Relaxed structures: amorphous Hf92Lu8 oxide

A learned potential made each cell by melting and quenching, and DFT then relaxed it at 0 K.

A cell of the glass, with its volume free (Hf31Lu2O65), relaxed in r2SCAN+rVV10:
98
Lattice="10.6619 0 0 0 10.6619 0 0 0 10.6619" pbc="T T T"
Hf 1.178 6.214 0.122
O 9.689 10.095 0.077
O 7.67 2.586 0.251
O 2.079 1.815 0.455
O 5.008 9.501 0.499
O 10.151 1.916 0.666
O 7.546 5.429 0.748
Hf 0.802 0.122 0.771
Hf 8.917 3.947 0.936
O 5.58 6.921 0.864
Hf 8.316 0.682 1.089
Hf 3.644 7.868 1.133
O 2.641 9.891 1.253
O 4.83 3.613 1.464
Hf 2.827 3.792 1.485
Hf 7.805 7.492 1.455
O 1.615 7.545 1.609
O 9.705 7.088 1.665
O 3.551 5.757 1.834
O 7.685 9.465 1.92
O 6.206 0.983 1.953
O 1.098 4.745 2.011
Hf 5.523 5.412 2.312
O 10.592 10.06 2.448
Hf 5.882 9.862 2.79
O 3.094 2.435 2.869
O 9.069 4.207 2.899
O 8.716 1.409 3.036
Hf 0.242 8.05 2.982
Hf 5.15 2.272 3.08
O 6.576 3.768 3.132
O 6.813 6.962 3.131
O 4.425 8.461 3.257
O 0.355 2.48 3.769
Hf 0.199 4.559 3.77
O 4.586 0.354 3.997
O 1.736 0.199 4.074
Hf 10.375 0.607 4.131
Hf 8.008 2.988 4.276
O 4.92 5.643 4.266
O 10.582 6.501 4.294
O 1.823 8.167 4.337
O 6.797 9.413 4.605
O 6.549 1.728 4.736
O 9.945 9.087 4.7
Hf 3.152 9.642 4.728
Lu 2.296 2.181 4.837
Hf 5.827 7.442 4.94
O 4.368 2.913 5.016
O 1.682 4.324 5.173
O 9.472 3.829 5.592
O 8.871 0.807 5.709
O 6.998 4.412 5.739
O 7.74 7.29 5.788
Hf 5.006 4.536 6.033
Hf 0.639 7.921 6.045
O 4.635 8.829 6.002
Hf 8.343 9.434 5.961
O 0.662 1.275 6.117
Hf 5.236 1.179 6.15
O 3.28 0.718 6.265
Hf 8.46 5.582 6.563
O 5.021 6.468 6.635
O 2.175 9.221 6.672
O 10.381 6.228 6.814
Hf 1.401 5.004 6.969
Hf 9.71 2.229 7.054
O 2.173 6.838 7.053
O 10.28 9.247 7.202
O 5.276 2.784 7.438
O 3.32 4.452 7.358
Hf 1.603 0.289 7.641
Hf 3.782 7.918 7.645
O 6.221 0.454 7.734
O 7.752 9.082 7.82
O 0.325 3.656 7.932
O 8.098 2.778 7.997
O 7.911 5.786 8.382
O 2.429 1.943 8.547
O 10.535 1.241 8.618
O 4.117 9.764 8.667
O 5.399 7.578 8.838
Hf 3.871 3.363 8.952
Hf 6.656 2.076 9.137
Hf 6.233 9.458 9.12
Lu 9.489 8.7 9.17
O 5.598 4.324 9.451
O 0.128 7.132 9.532
O 1.632 10.228 9.594
Hf 6.469 6.104 9.675
Hf 0.711 2.75 9.77
O 4.739 1.749 9.934
O 7.223 0.293 10.055
O 2.351 4.279 10.12
O 2.915 7.161 10.055
O 7.6 8.004 10.162
Hf 3.553 0.136 10.321
O 10.406 4.473 10.425

A cell of the glass, with its volume free (Hf30Lu4O66), relaxed in r2SCAN+rVV10:
100
Lattice="10.7983 0 0 0 10.7983 0 0 0 10.7983" pbc="T T T"
Lu 5.161 2.152 0.101
Hf 2.209 10.74 0.288
O 10.73 0.361 0.452
O 10.617 5.895 0.569
O 2.229 6.688 0.621
O 1.792 4.192 0.717
O 4.713 4.428 0.716
O 7.539 7.13 0.872
O 8.6 4.553 0.983
O 3.76 0.887 1.215
O 3.264 9.023 1.231
Hf 10.711 3.824 1.501
O 10.111 8.379 1.463
Hf 6.587 4.555 1.716
Hf 3.212 5.21 1.737
Hf 9.173 6.476 1.839
Hf 7.673 9.1 1.844
Hf 1.464 8.173 1.963
O 6.331 2.624 2.072
O 8.246 0.18 2.234
O 5.809 9.328 2.151
O 0.937 2.283 2.37
O 1.426 10.158 2.529
Lu 10.359 0.607 2.627
O 5.145 5.905 2.642
Hf 4.22 10.327 2.682
O 9.255 2.595 2.841
O 2.697 6.746 2.975
O 10.526 5.308 3.083
O 7.921 5.371 3.24
O 8.471 7.893 3.294
O 2.599 4.251 3.435
Hf 7.289 1.469 3.524
O 3.539 8.913 3.93
O 5.551 0.627 4.004
O 3.029 0.818 4.045
O 0.896 7.964 4.037
Hf 1.828 2.521 4.2
Hf 4.59 7.122 4.155
Hf 9.156 3.919 4.375
Hf 1.404 5.916 4.407
O 7.23 3.189 4.623
O 0.509 0.834 4.679
Hf 7.733 6.837 4.831
Hf 1.764 9.815 4.776
O 8.417 0.145 4.878
O 0.51 3.951 4.944
O 6.238 8.353 4.88
O 5.972 5.897 5.163
O 3.241 6.278 5.401
Hf 4.273 1.085 5.727
O 9.413 2.55 5.929
O 8.598 5.235 5.862
O 2.839 2.584 6.015
Hf 7.338 9.619 6.124
O 8.623 8.035 6.215
O 0.347 9.615 6.238
O 3.265 10.036 6.156
Hf 6.395 4.268 6.294
O 0.842 6.186 6.343
Hf 10.067 0.656 6.396
O 5.589 2.484 6.505
O 5.83 0.047 6.663
Lu 10.647 4.085 7.014
Lu 10.5 7.808 7.339
O 8.331 0.153 7.381
O 4.817 5.148 7.445
Hf 2.877 6.109 7.416
O 0.479 1.975 7.624
O 3.782 0.919 7.775
O 7.371 3.669 7.902
O 3.64 7.912 7.89
Hf 4.465 9.776 7.891
Hf 6.99 1.567 7.955
O 6.388 8.817 8.001
O 1.762 4.354 8.08
Hf 2.708 2.469 8.196
O 10.035 5.221 8.697
O 10.448 10.421 8.705
O 1.373 7.116 8.771
O 9.241 7.884 9.094
O 8.68 2.118 9.188
O 7.228 5.869 9.152
O 4.219 3.213 9.255
O 6.02 0.892 9.447
Hf 10.579 1.468 9.516
Hf 5.235 5.099 9.462
O 3.271 5.752 9.467
Hf 8.509 4.188 9.645
Hf 7.155 7.81 9.603
O 3.481 9.894 9.647
O 1.887 1.505 9.812
Hf 1.083 5.398 9.89
Hf 3.179 7.859 10.027
O 5.187 7.245 10.124
Hf 10.018 9.251 10.305
O 10.482 3.375 10.367
O 6.646 3.8 10.476
O 1.247 8.943 10.681
O 7.995 9.475 10.679

A cell of the glass, with its volume free (Hf32Lu2O67), relaxed in r2SCAN+rVV10:
101
Lattice="10.8097 0 0 0 10.8097 0 0 0 10.8097" pbc="T T T"
O 9.926 3.308 0.096
O 7.23 1.102 0.157
O 2.015 3.149 0.229
Hf 9.272 1.467 0.406
O 3.316 6.3 0.387
O 7.356 4.87 0.527
O 6.561 9.45 0.51
O 8.358 7.469 0.709
O 0.652 8.481 0.953
Hf 0.61 3.957 1.461
O 4.379 8.813 1.469
Hf 9.624 8.857 1.476
O 4.763 4.343 1.556
O 2.367 0.574 1.699
O 9.792 5.236 1.745
Hf 6.352 7.699 1.764
Hf 2.459 9.234 1.827
O 9.215 0.068 2.011
Hf 6.949 0.246 1.968
O 8.17 2.339 2.087
O 5.283 1.179 2.283
O 0.212 2.188 2.42
Hf 8.042 4.477 2.428
Hf 3.313 6.053 2.368
O 1.747 4.822 2.88
O 2.204 7.556 2.905
O 7.182 9.155 2.92
Hf 4.918 2.939 3.027
O 7.307 6.25 3.099
O 4.964 7.009 3.095
O 9.906 8.363 3.372
Hf 1.698 1.163 3.548
O 3.043 2.627 3.503
Hf 9.382 1.684 3.729
O 2.064 9.956 3.701
O 6.592 3.889 3.837
O 7.585 0.631 4.022
O 9.285 3.75 3.952
O 4.206 4.869 4.058
O 10.766 0.341 4.355
Hf 5.866 5.979 4.619
Hf 0.383 9.175 4.556
Hf 2.516 4.217 4.856
Hf 7.692 9.475 4.857
O 5.257 1.97 5.024
O 0.903 2.931 5.074
O 6.725 7.728 5.383
Hf 7.079 2.752 5.549
Lu 10.355 4.767 5.545
O 2.527 0.892 5.551
O 1.602 5.791 5.588
O 8.877 1.781 5.799
O 9.45 9.222 5.759
O 6.212 10.139 6.049
Hf 4.416 0.396 6.059
O 4.438 6.757 6.132
O 0.969 8.255 6.219
O 6.078 4.569 6.264
O 8.5 4.068 6.422
O 9.275 6.401 6.398
O 3.716 9.314 6.472
O 3.112 3.55 6.679
Hf 1.532 2.024 6.875
Hf 2.639 7.292 6.874
Hf 5.499 8.387 7.008
Hf 9.993 7.97 7.342
O 10.77 0.956 7.469
O 6.883 2.321 7.579
O 0.269 3.646 7.579
O 4.571 1.39 7.698
Hf 9.226 2.55 7.705
Hf 7.732 5.531 7.666
Hf 4.907 3.582 7.817
O 6.908 7.399 8.022
O 8.763 9.353 8.142
O 1.626 6.181 8.241
O 6.093 5.048 8.717
O 3.742 7.926 8.65
O 0.505 8.771 8.731
O 2.161 2.15 8.779
O 6.026 9.686 8.794
O 8.73 4.263 8.882
Hf 10.291 10.484 8.984
Hf 1.688 4.239 9.149
O 3.638 4.621 9.098
O 9.073 6.842 9.069
O 8.835 1.262 9.169
Hf 6.098 1.173 9.299
Hf 7.654 8.476 9.679
O 5.365 2.93 9.773
Lu 1.721 7.45 10.025
O 4.397 0.419 10.216
Hf 4.575 9.125 10.23
O 0.389 0.709 10.485
Hf 5.136 5.117 10.505
O 0.602 5.389 10.505
Hf 9.196 5.357 10.537
O 2.585 9.551 10.526
O 9.107 9.813 10.529
Hf 2.436 1.11 10.564
O 5.822 7.149 10.622

A cell of the glass, with its volume free (Hf32Lu2O67), relaxed in r2SCAN+rVV10:
101
Lattice="10.7561 0 0 0 10.7561 0 0 0 10.7561" pbc="T T T"
Hf 3.413 4.136 0.201
Hf 8.744 9.82 0.159
O 10.589 0.129 0.264
Hf 2.736 7.404 0.323
O 2.22 9.587 0.326
Hf 3.345 0.555 0.693
O 6.753 9.438 0.717
O 4.504 8.016 0.788
Hf 10.208 6.966 0.873
Hf 7.016 4.907 1.095
O 6.043 1.482 1.246
O 10.068 2.758 1.201
O 8.986 5.307 1.213
O 3.581 2.498 1.473
O 2.573 5.478 1.505
Hf 8.179 1.928 1.553
O 1.249 7.789 1.724
O 9.647 8.739 1.659
O 6.598 6.763 1.837
O 1.684 0.823 1.903
Hf 0.68 9.755 1.943
O 5.125 4.594 1.982
O 8.19 0.049 2.242
O 4.223 10.575 2.3
Hf 6.135 10.004 2.582
O 7.32 3.494 2.703
Hf 9.96 4.173 2.715
O 0.033 5.964 2.651
Hf 5.197 2.646 2.77
O 3.432 7.288 3.069
Hf 5.222 6.359 3.295
Hf 1.924 5.98 3.396
O 6.215 1.016 3.698
O 9.187 2.181 3.685
O 10.404 10.199 3.727
O 1.005 3.888 3.771
O 5.311 8.468 3.826
O 1.846 9.567 3.83
Lu 2.379 0.9 3.934
Hf 8.69 0.235 4.303
O 3.867 2.333 4.287
O 3.691 5.15 4.386
O 7.362 9.486 4.371
O 9.137 4.686 4.488
Hf 3.391 8.587 4.637
O 6.484 6.444 4.834
O 1.731 7.377 5.009
O 9.755 7.538 4.993
O 3.957 10.523 5.053
O 5.87 3.209 5.152
Hf 7.874 3.211 5.189
Hf 0.236 8.924 5.343
Hf 5.424 1.015 5.63
Hf 0.454 3.303 5.621
Hf 6.45 8.282 5.705
O 7.542 1.226 5.832
O 1.328 1.398 5.766
Hf 4.042 3.875 5.911
Hf 9.062 6.012 6.1
O 9.516 10.349 6.086
O 9.546 2.533 6.369
O 4.363 8.008 6.44
O 0.032 5.023 6.533
O 7.768 4.558 6.681
O 2.114 3.52 6.846
O 7.929 7.655 6.919
O 5.89 10.135 6.852
O 4.196 1.934 7.006
O 4.828 5.052 7.219
Hf 8.906 0.895 7.532
O 0.28 8.761 7.467
Hf 2.275 1.577 7.604
O 2.634 10.361 7.581
O 2.118 6.031 7.776
Hf 3.929 6.569 8.064
Hf 4.46 9.621 8.195
O 7.352 2.128 8.275
O 9.49 6.068 8.305
O 0.113 0.95 8.375
Hf 9.299 8.141 8.413
Hf 0.644 5.084 8.637
O 8.538 9.994 8.738
Lu 8.001 4.269 8.8
O 5.478 7.999 8.811
O 10.024 3.459 9.119
O 2.871 8.337 9.072
Hf 1.261 9.779 9.171
O 4.773 0.172 9.72
O 2.119 1.073 9.719
Hf 6.202 1.733 9.894
O 4.827 3.135 9.907
O 1.726 3.61 9.907
O 6.739 5.693 10.034
O 3.813 5.9 9.99
O 10.612 8.576 9.992
Hf 0.259 2.08 10.239
O 0.779 6.211 10.298
O 8.357 7.788 10.281
O 8.164 0.983 10.522
Hf 6.242 7.621 10.647
O 7.451 3.277 10.749
